Relaxed structures: R-3m ScAlCO(01-12) on I4/mmm Ba2HfS4(001)

3 cells of ScAlCO(01-12) on 4 of Ba2HfS4(001), with [01-1-1] along [010]; the film is strained by +0.4% and −3.4% in the plane and +1.2% along its normal. The learned potential PET-MAD placed the film on the substrate, for up to three pairs of terminations. DFT then relaxed up to 6 Å on each side of the interface, with the rest of the substrate held and the rest of the film rigid, and the same atoms of each slab alone.

The interface (48 Al, 24 Ba, 48 C, 12 Hf, 48 O, 48 S and 48 Sc atoms), relaxed in r2SCAN+rVV10:
276
Lattice="9.8442 0 0 0 9.8442 0 0 0 60.48" pbc="T T F"
S 4.919 4.919 7.624
S 9.841 4.919 7.624
S 4.919 9.841 7.624
S 9.841 9.841 7.624
Ba 2.464 2.459 8.042
Ba 7.386 2.459 8.042
Ba 2.464 7.381 8.042
Ba 7.386 7.381 8.042
Hf 0.001 4.92 10.143
Hf 4.923 4.92 10.143
Hf 0.001 9.842 10.143
Hf 4.923 9.842 10.143
S 0.004 2.459 10.183
S 4.926 2.459 10.183
S 2.462 4.919 10.183
S 7.384 4.919 10.183
S 0.004 7.381 10.183
S 4.926 7.381 10.183
S 2.462 9.841 10.183
S 7.384 9.841 10.183
Ba 2.461 2.461 12.417
Ba 7.383 2.461 12.417
Ba 2.461 7.383 12.417
Ba 7.383 7.383 12.417
S 0 0 12.736
S 4.922 0 12.736
S 0 4.922 12.736
S 4.922 4.922 12.736
S 2.461 2.461 15.491
S 7.383 2.461 15.491
S 2.461 7.383 15.491
S 7.383 7.383 15.491
Ba 0 0 15.81
Ba 4.922 0 15.81
Ba 0 4.922 15.81
Ba 4.922 4.922 15.81
S 2.461 0 18.048
S 7.383 0 18.048
S 0 2.461 18.048
Hf 2.461 2.461 18.048
S 4.922 2.461 18.048
Hf 7.383 2.461 18.048
S 2.461 4.922 18.048
S 7.383 4.922 18.048
S 0 7.383 18.048
Hf 2.461 7.383 18.048
S 4.922 7.383 18.048
Hf 7.383 7.383 18.048
Ba 0 0 20.286
Ba 4.922 0 20.286
Ba 0 4.922 20.286
Ba 4.922 4.922 20.286
S 2.461 2.461 20.604
S 7.383 2.461 20.604
S 2.461 7.383 20.604
S 7.383 7.383 20.604
S 0 0 23.36
S 4.922 0 23.36
S 0 4.922 23.36
S 4.922 4.922 23.36
Ba 2.461 2.461 23.679
Ba 7.383 2.461 23.679
Ba 2.461 7.383 23.679
Ba 7.383 7.383 23.679
S 7.374 0.063 25.95
S 0.052 2.467 25.896
Hf 4.92 4.933 25.863
S 7.377 4.866 25.925
S 2.461 4.977 25.934
S 4.979 7.383 25.888
S 2.458 9.796 25.911
Hf 4.914 9.837 25.86
Hf 9.842 0.001 25.978
S 4.861 2.463 26.013
Hf 9.836 4.933 25.972
S 9.771 7.387 25.953
Ba 2.352 2.488 28.171
Ba 7.482 2.482 28.188
Ba 2.434 7.379 28.228
Ba 7.383 7.412 28.262
S 4.95 4.999 28.428
S 4.881 9.757 28.419
S 0.028 0.039 28.5
S 0.002 4.895 28.504
Al 4.788 9 30.632
Al 4.785 5.665 30.672
O 6.602 2.503 30.815
Al 4.81 2.492 30.929
O 6.595 8.861 30.913
O 6.585 5.757 31.022
C 3.811 7.349 31.188
C 3.834 4.073 31.39
C 4.068 0.8 31.46
Sc 6.97 0.749 32.039
Sc 2.181 5.689 32.021
Sc 2.228 2.441 32.136
Sc 7.343 4.101 32.072
Sc 7.348 7.356 32.121
Sc 2.211 9.013 32.054
C 0.853 0.794 32.744
C 0.74 4.064 32.731
C 0.732 7.358 32.706
O 7.957 2.345 33.107
O 7.968 9.09 33.166
O 7.977 5.695 33.263
Al 4.172 7.368 33.286
Al 4.178 4.062 33.391
Al 4.162 0.793 33.455
Al 9.717 2.399 33.469
Al 9.739 5.71 33.526
Al 9.733 9.027 33.478
O 5.953 7.396 33.644
O 5.973 4.016 33.655
O 5.924 0.793 33.813
C 3.383 5.727 34.145
C 3.304 2.444 34.196
C 3.315 8.974 34.152
Sc 6.561 5.708 34.809
Sc 1.752 7.36 34.841
Sc 1.734 0.791 34.862
Sc 6.802 2.427 34.866
Sc 1.732 4.068 34.865
Sc 6.748 8.99 34.871
C 0.148 2.431 35.509
C 0.244 5.712 35.535
C 0.18 8.988 35.514
O 7.428 4.114 35.943
O 7.429 7.311 35.934
O 7.447 0.776 35.988
Al 3.662 2.438 36.181
Al 3.653 5.722 36.174
Al 3.66 8.99 36.166
Al 9.199 0.782 36.334
Al 9.184 4.088 36.321
Al 9.189 7.337 36.315
O 5.412 2.419 36.532
O 5.412 5.701 36.532
O 5.412 8.982 36.532
C 2.82 0.797 36.988
C 2.82 4.079 36.988
C 2.82 7.36 36.988
Sc 6.17 0.789 37.649
Sc 1.248 2.429 37.65
Sc 6.17 4.071 37.649
Sc 1.248 5.711 37.65
Sc 6.17 7.352 37.649
Sc 1.248 8.992 37.65
C 9.52 0.784 38.312
C 9.52 4.065 38.312
C 9.52 7.346 38.312
O 6.929 2.439 38.766
O 6.929 5.72 38.766
O 6.929 9.002 38.766
Al 3.147 0.806 38.989
Al 3.147 4.087 38.989
Al 3.147 7.369 38.989
Al 8.687 2.413 39.126
Al 8.687 5.694 39.126
Al 8.687 8.976 39.126
O 4.906 0.778 39.347
O 4.906 4.06 39.347
O 4.906 7.341 39.347
C 2.314 2.438 39.803
C 2.314 5.719 39.803
C 2.314 9.001 39.803
Sc 0.742 0.789 40.465
Sc 5.664 2.43 40.465
Sc 0.742 4.07 40.465
Sc 5.664 5.712 40.465
Sc 0.742 7.351 40.465
Sc 5.664 8.993 40.465
C 9.014 2.424 41.128
C 9.014 5.706 41.128
C 9.014 8.987 41.128
O 6.423 0.798 41.582
O 6.423 4.079 41.582
O 6.423 7.361 41.582
Al 2.641 2.446 41.804
Al 2.641 5.728 41.804
Al 2.641 9.009 41.804
Al 8.181 0.772 41.941
Al 8.181 4.053 41.941
Al 8.181 7.335 41.941
O 4.4 2.419 42.163
O 4.4 5.701 42.163
O 4.4 8.982 42.163
C 1.808 0.797 42.619
C 1.808 4.079 42.619
C 1.808 7.36 42.619
Sc 5.158 0.789 43.28
Sc 0.236 2.429 43.281
Sc 5.158 4.071 43.28
Sc 0.236 5.711 43.281
Sc 5.158 7.352 43.28
Sc 0.236 8.992 43.281
C 8.508 0.784 43.943
C 8.508 4.065 43.943
C 8.508 7.346 43.943
O 5.916 2.439 44.397
O 5.916 5.72 44.397
O 5.916 9.002 44.397
Al 2.134 0.806 44.62
Al 2.134 4.087 44.62
Al 2.134 7.369 44.62
Al 7.675 2.413 44.757
Al 7.675 5.694 44.757
Al 7.675 8.976 44.757
O 3.893 0.778 44.979
O 3.893 4.06 44.979
O 3.893 7.341 44.979
C 1.302 2.438 45.434
C 1.302 5.719 45.434
C 1.302 9.001 45.434
Sc 9.574 0.789 46.096
Sc 4.652 2.43 46.096
Sc 9.574 4.07 46.096
Sc 4.652 5.712 46.096
Sc 9.574 7.351 46.096
Sc 4.652 8.993 46.096
C 8.002 2.424 46.759
C 8.002 5.706 46.759
C 8.002 8.987 46.759
O 5.41 0.798 47.213
O 5.41 4.079 47.213
O 5.41 7.361 47.213
Al 1.628 2.446 47.435
Al 1.628 5.728 47.435
Al 1.628 9.009 47.435
Al 7.169 0.772 47.573
Al 7.169 4.053 47.573
Al 7.169 7.335 47.573
O 3.387 2.436 47.798
O 3.387 5.718 47.798
O 3.387 8.999 47.798
C 0.788 0.798 48.226
C 0.788 4.079 48.226
C 0.788 7.361 48.226
Sc 4.124 0.795 48.899
Sc 9.082 2.426 48.89
Sc 4.124 4.077 48.899
Sc 9.082 5.708 48.89
Sc 4.124 7.358 48.899
Sc 9.082 8.989 48.89
C 7.482 0.786 49.591
C 7.482 4.068 49.591
C 7.482 7.349 49.591
O 4.866 2.432 50.057
O 4.866 5.713 50.057
O 4.866 8.995 50.057
Al 1.083 0.788 50.249
Al 1.083 4.07 50.249
Al 1.083 7.351 50.249
Al 6.652 2.427 50.361
Al 6.652 5.709 50.361
Al 6.652 8.99 50.361
O 2.844 0.79 50.565
O 2.844 4.072 50.565
O 2.844 7.353 50.565
C 0.208 2.428 51.03
C 0.208 5.709 51.03
C 0.208 8.991 51.03
Sc 8.655 0.784 51.711
Sc 3.583 2.432 51.691
Sc 8.655 4.066 51.711
Sc 3.583 5.713 51.691
Sc 8.655 7.347 51.711
Sc 3.583 8.995 51.691
C 6.948 2.427 52.391
C 6.948 5.708 52.391
C 6.948 8.99 52.391
O 4.289 0.79 52.769
Al 6.057 0.787 52.842
O 4.289 4.072 52.769
Al 6.057 4.068 52.842
Al 6.057 7.35 52.842
O 4.289 7.353 52.769

The strained slab of R-3m ScAlCO(01-12) alone (48 Al, 48 C, 48 O and 48 Sc atoms), relaxed in r2SCAN+rVV10:
192
Lattice="9.8442 0 0 0 9.8442 0 0 0 35.84" pbc="T T F"
Al 4.776 2.391 6.955
O 6.541 2.372 7.017
Al 4.776 5.767 6.955
O 6.541 5.785 7.017
Al 4.782 9.001 6.998
O 6.548 9 7.09
C 3.836 0.785 7.41
C 3.982 4.079 7.433
C 3.836 7.373 7.41
Sc 7.321 0.802 8.128
Sc 2.17 2.432 8.111
Sc 7.038 4.078 8.097
Sc 2.169 5.728 8.111
Sc 7.321 7.354 8.128
Sc 2.152 9.002 8.089
C 0.731 0.801 8.775
C 0.821 4.079 8.789
C 0.731 7.358 8.775
O 7.968 2.503 9.22
O 7.968 5.653 9.22
O 7.971 9 9.293
Al 4.17 0.809 9.435
Al 4.17 7.351 9.435
Al 4.152 4.08 9.463
Al 9.721 2.462 9.55
Al 9.721 5.696 9.55
Al 9.724 9.001 9.585
O 5.961 0.83 9.732
O 5.961 7.325 9.732
O 5.917 4.078 9.831
C 3.306 2.434 10.216
C 3.306 5.728 10.216
C 3.354 9.003 10.216
Sc 1.736 0.803 10.912
Sc 6.75 2.435 10.919
Sc 1.737 4.081 10.909
Sc 6.751 5.717 10.92
Sc 1.736 7.359 10.912
Sc 6.609 8.999 10.877
C 0.174 2.435 11.575
C 0.173 5.721 11.575
C 0.227 9 11.591
O 7.431 0.767 12.005
O 7.442 4.076 12.035
O 7.431 7.385 12.005
Al 3.657 2.442 12.227
Al 3.657 5.726 12.227
Al 3.651 9.006 12.234
Al 9.186 0.785 12.38
Al 9.196 4.077 12.389
Al 9.186 7.369 12.38
O 5.409 2.427 12.588
O 5.409 5.709 12.588
O 5.409 8.99 12.588
C 2.817 0.805 13.044
C 2.817 4.087 13.044
C 2.817 7.368 13.044
Sc 6.168 0.798 13.706
Sc 1.245 2.438 13.706
Sc 6.168 4.079 13.706
Sc 1.245 5.719 13.706
Sc 6.168 7.36 13.706
Sc 1.245 9 13.706
C 9.517 0.792 14.369
C 9.517 4.073 14.369
C 9.517 7.354 14.369
O 6.926 2.447 14.823
O 6.926 5.728 14.823
O 6.926 9.01 14.823
Al 3.144 0.814 15.045
Al 3.144 4.095 15.045
Al 3.144 7.377 15.045
Al 8.684 2.421 15.182
Al 8.684 5.702 15.182
Al 8.684 8.984 15.182
O 4.903 0.787 15.404
O 4.903 4.068 15.404
O 4.903 7.349 15.404
C 2.311 2.446 15.86
C 2.311 5.727 15.86
C 2.311 9.009 15.86
Sc 0.739 0.797 16.522
Sc 5.662 2.438 16.521
Sc 0.739 4.078 16.522
Sc 5.662 5.72 16.521
Sc 0.739 7.36 16.522
Sc 5.662 9.001 16.521
C 9.011 2.432 17.184
C 9.011 5.714 17.184
C 9.011 8.995 17.184
O 6.42 0.806 17.638
O 6.42 4.087 17.638
O 6.42 7.369 17.638
Al 2.638 2.455 17.86
Al 2.638 5.736 17.86
Al 2.638 9.017 17.86
Al 8.178 0.78 17.998
Al 8.178 4.062 17.998
Al 8.178 7.343 17.998
O 4.397 2.427 18.219
O 4.397 5.709 18.219
O 4.397 8.99 18.219
C 1.805 0.805 18.675
C 1.805 4.087 18.675
C 1.805 7.368 18.675
Sc 5.155 0.798 19.337
Sc 0.233 2.438 19.337
Sc 5.155 4.079 19.337
Sc 0.233 5.719 19.337
Sc 5.155 7.36 19.337
Sc 0.233 9 19.337
C 8.505 0.792 20
C 8.505 4.073 20
C 8.505 7.354 20
O 5.914 2.447 20.454
O 5.914 5.728 20.454
O 5.914 9.01 20.454
Al 2.132 0.814 20.676
Al 2.132 4.095 20.676
Al 2.132 7.377 20.676
Al 7.672 2.421 20.813
Al 7.672 5.702 20.813
Al 7.672 8.984 20.813
O 3.891 0.787 21.035
O 3.891 4.068 21.035
O 3.891 7.349 21.035
C 1.299 2.446 21.491
C 1.299 5.727 21.491
C 1.299 9.009 21.491
Sc 9.571 0.797 22.153
Sc 4.649 2.438 22.152
Sc 9.571 4.078 22.153
Sc 4.649 5.72 22.152
Sc 9.571 7.36 22.153
Sc 4.649 9.001 22.152
C 7.999 2.432 22.815
C 7.999 5.714 22.815
C 7.999 8.995 22.815
O 5.408 0.806 23.269
O 5.408 4.087 23.269
O 5.408 7.369 23.269
Al 1.625 2.455 23.492
Al 1.625 5.736 23.492
Al 1.625 9.017 23.492
Al 7.166 0.78 23.629
Al 7.166 4.062 23.629
Al 7.166 7.343 23.629
O 3.384 2.444 23.854
O 3.384 5.726 23.854
O 3.384 9.007 23.854
C 0.785 0.806 24.282
C 0.785 4.087 24.282
C 0.785 7.369 24.282
Sc 9.079 2.434 24.947
Sc 9.079 5.716 24.947
Sc 9.079 8.997 24.947
Sc 4.122 0.804 24.955
Sc 4.122 4.085 24.955
Sc 4.122 7.366 24.955
C 7.479 0.794 25.647
C 7.479 4.076 25.647
C 7.479 7.357 25.647
O 4.863 2.44 26.113
O 4.863 5.721 26.113
O 4.863 9.003 26.113
Al 1.081 0.796 26.305
Al 1.081 4.078 26.305
Al 1.081 7.359 26.305
Al 6.649 2.435 26.418
Al 6.649 5.717 26.418
Al 6.649 8.998 26.418
O 2.841 0.798 26.622
O 2.841 4.08 26.622
O 2.841 7.361 26.622
C 0.205 2.436 27.086
C 0.205 5.717 27.086
C 0.205 8.999 27.086
Sc 3.581 2.44 27.748
Sc 3.581 5.721 27.748
Sc 3.581 9.003 27.748
Sc 8.652 0.793 27.767
Sc 8.652 4.074 27.767
Sc 8.652 7.355 27.767
C 6.945 2.435 28.448
C 6.945 5.716 28.448
C 6.945 8.998 28.448
O 4.286 0.799 28.826
O 4.286 4.08 28.826
O 4.286 7.361 28.826
Al 6.054 0.795 28.899
Al 6.054 4.076 28.899
Al 6.054 7.358 28.899
